Relaxed structures: Im-3m Ta(110) on Pm-3m ZrRh3(100)

6 cells of Ta(110) on 3 of ZrRh3(100), with [1-1-1] along [011]; the film is strained by +3.1% and −2.8% in the plane and −0.2% along its normal. The learned potential PET-MAD placed the film on the substrate, for up to three pairs of terminations. DFT then relaxed up to 6 Å on each side of the interface, with the rest of the substrate held and the rest of the film rigid, and the same atoms of each slab alone.

The interface (Rh27Ta30Zr9), relaxed in r2SCAN+rVV10:
66
Lattice="3.9219 3.9219 0 -7.8438 3.9219 0 0 0 34.56" pbc="T T F"
Rh -1.961 1.96 6.793
Rh 1.961 1.96 6.793
Rh -1.961 5.882 6.793
Zr -7.843 3.921 6.866
Zr -3.921 3.921 6.866
Zr 0.001 3.921 6.866
Rh -0.001 1.96 8.709
Rh -5.884 3.921 8.71
Rh -1.962 3.921 8.71
Rh 1.96 3.922 8.71
Rh -3.923 5.882 8.709
Rh -0.001 5.882 8.709
Zr -0.002 0.001 10.694
Rh -1.961 1.961 10.676
Rh 1.961 1.961 10.676
Zr -3.924 3.923 10.694
Zr -0.002 3.923 10.694
Rh -1.961 5.883 10.676
Rh 0.003 1.965 12.635
Rh -5.884 3.922 12.642
Rh -1.972 3.927 12.635
Rh 1.97 3.918 12.635
Rh -3.922 5.883 12.636
Rh -0.005 5.879 12.636
Zr -0.001 3.922 14.534
Rh -1.962 1.961 14.582
Zr -7.813 3.931 14.568
Zr -3.954 3.913 14.568
Rh -5.856 5.902 14.622
Rh -1.989 5.863 14.622
Rh 0.075 2.038 16.571
Rh -2.068 3.79 16.592
Rh -5.884 3.921 16.634
Rh 2.067 4.054 16.592
Rh -0.075 5.805 16.57
Rh -3.923 5.882 16.652
Ta 0.145 0.204 18.52
Ta -4.072 3.712 18.521
Ta 2.114 2.159 18.584
Ta -2.119 5.679 18.584
Ta -0.997 2.939 18.705
Ta 0.986 4.893 18.704
Ta -5.886 3.917 20.849
Ta -3.926 5.878 20.878
Ta 0.634 2.588 20.954
Ta -2.607 3.291 20.955
Ta 2.6 4.542 20.954
Ta -0.641 5.245 20.955
Ta -0.984 2.936 23.255
Ta -4.252 3.59 23.255
Ta -7.521 4.243 23.255
Ta 0.977 4.897 23.255
Ta -2.291 5.551 23.255
Ta -5.559 6.204 23.255
Ta 0.651 2.612 25.613
Ta -2.618 3.265 25.613
Ta -5.886 3.919 25.613
Ta 2.611 4.573 25.613
Ta -0.657 5.226 25.613
Ta -3.925 5.88 25.613
Ta 0.322 0.324 27.811
Ta 2.283 2.285 27.811
Ta -0.986 2.939 27.811
Ta -4.254 3.592 27.811
Ta 0.975 4.9 27.811
Ta -2.293 5.553 27.811

The strained slab of Im-3m Ta(110) alone (Ta30), relaxed in r2SCAN+rVV10:
30
Lattice="3.9219 3.9219 0 -7.8438 3.9219 0 0 0 22.4" pbc="T T F"
Ta -0.981 2.93 6.638
Ta -4.249 3.584 6.638
Ta -7.518 4.238 6.638
Ta 0.98 4.892 6.638
Ta -2.288 5.545 6.638
Ta -5.557 6.199 6.638
Ta 0.653 2.603 8.863
Ta -2.615 3.257 8.863
Ta -5.884 3.91 8.863
Ta 2.614 4.564 8.863
Ta -0.654 5.218 8.863
Ta -3.923 5.872 8.863
Ta -0.981 2.929 11.201
Ta -4.25 3.582 11.201
Ta -7.518 4.236 11.201
Ta 0.98 4.89 11.201
Ta -2.289 5.543 11.201
Ta -5.557 6.197 11.201
Ta 0.653 2.605 13.559
Ta -2.615 3.258 13.559
Ta -5.883 3.912 13.559
Ta 2.614 4.565 13.559
Ta -0.654 5.219 13.559
Ta -3.922 5.873 13.559
Ta -0.983 2.932 15.757
Ta -4.251 3.585 15.757
Ta -7.52 4.239 15.757
Ta 0.978 4.893 15.757
Ta -2.29 5.546 15.757
Ta -5.559 6.2 15.757

The interface (Rh27Ta30Zr9), relaxed in r2SCAN+rVV10:
66
Lattice="3.9219 3.9219 0 -7.8438 3.9219 0 0 0 34.56" pbc="T T F"
Rh -3.92 1.96 6.685
Rh 0.002 1.96 6.685
Rh -5.881 3.916 6.685
Rh -1.959 3.916 6.685
Rh 1.963 3.916 6.685
Rh -3.92 5.882 6.685
Zr 0.001 0.001 8.532
Rh -1.961 1.96 8.505
Zr -3.921 3.923 8.532
Zr 0.001 3.923 8.532
Rh -5.883 5.881 8.505
Rh -1.961 5.881 8.505
Rh 0.001 1.96 10.476
Rh -5.883 3.919 10.476
Rh -1.961 3.919 10.476
Rh 1.961 3.919 10.476
Rh -3.921 5.881 10.476
Rh 0.001 5.881 10.476
Rh -1.962 1.963 12.421
Zr -7.842 3.922 12.429
Zr -3.922 3.92 12.437
Zr -0.001 3.919 12.429
Rh -5.881 5.876 12.421
Rh -1.961 5.881 12.416
Rh -3.912 1.977 14.405
Rh 0 1.959 14.399
Rh -5.922 3.915 14.411
Rh -1.921 3.925 14.411
Rh 1.961 3.92 14.401
Rh -3.932 5.862 14.405
Zr -3.921 3.92 16.176
Zr 3.82 3.858 16.223
Zr 0.101 3.982 16.223
Rh -1.888 2.04 16.521
Rh -5.956 5.8 16.521
Rh -1.961 5.881 16.486
Ta -0.002 1.959 18.655
Ta -3.388 2.438 18.704
Ta -6.348 3.406 18.726
Ta -1.501 4.433 18.726
Ta -4.46 5.401 18.704
Ta 1.96 3.92 18.782
Ta -1.65 2.277 20.986
Ta -4.891 2.924 21.043
Ta 0.303 4.237 21.038
Ta -2.958 4.916 21.042
Ta -6.199 5.563 20.987
Ta -4.23 7.524 21.038
Ta -0.003 1.959 23.364
Ta -3.271 2.613 23.364
Ta 1.958 3.92 23.364
Ta -1.31 4.574 23.364
Ta -4.578 5.228 23.364
Ta -2.617 7.189 23.364
Ta 1.632 1.635 25.722
Ta -1.636 2.289 25.722
Ta -4.905 2.943 25.722
Ta 3.593 3.596 25.722
Ta 0.325 4.25 25.722
Ta -2.944 4.904 25.722
Ta -0.004 1.962 27.92
Ta -3.273 2.616 27.92
Ta 1.957 3.923 27.92
Ta -1.312 4.577 27.92
Ta -4.58 5.231 27.92
Ta -2.619 7.192 27.92
